Relaxed structures: MoS2 on PtO2

In the stack, the two sheets are strained by up to about 3% to share a cell.

The stack (Mo7O14Pt7S14), relaxed in r2SCAN+rVV10:
42
Lattice="8.323 0 0 -4.1615 7.2079 0 0 0 21.9898" pbc="T T F"
O 3.566 0.686 7.016
O 0.593 1.716 7.016
O 5.945 2.746 7.016
O 2.973 3.775 7.016
O 0 4.806 7.016
O -2.973 5.835 7.017
O 2.379 6.864 7.016
Pt 5.351 1.029 7.948
Pt 2.376 2.059 7.949
Pt -0.594 3.09 7.949
Pt 4.756 4.12 7.95
Pt 1.784 5.148 7.95
Pt 0 0 7.951
Pt -1.189 6.178 7.95
O 1.784 0.34 8.882
O 7.136 1.377 8.879
O 4.158 2.401 8.873
O 1.187 3.432 8.882
O -1.785 4.464 8.881
O 3.566 5.492 8.883
O 0.599 6.52 8.878
S 6.847 0.508 11.869
S 1.499 1.547 11.867
S 4.475 2.574 11.876
S -0.875 3.6 11.866
S 2.093 4.633 11.866
S -3.255 5.662 11.864
S -0.289 6.693 11.87
Mo 0.31 0.17 13.432
Mo 3.282 1.2 13.435
Mo 6.257 2.229 13.435
Mo 0.905 3.26 13.434
Mo 3.877 4.29 13.434
Mo -1.474 5.318 13.433
Mo 1.498 6.348 13.434
S 6.85 0.513 15
S 1.5 1.542 15
S 4.472 2.573 15
S -0.878 3.602 14.999
S 2.094 4.633 15
S -3.257 5.662 14.999
S -0.285 6.692 15
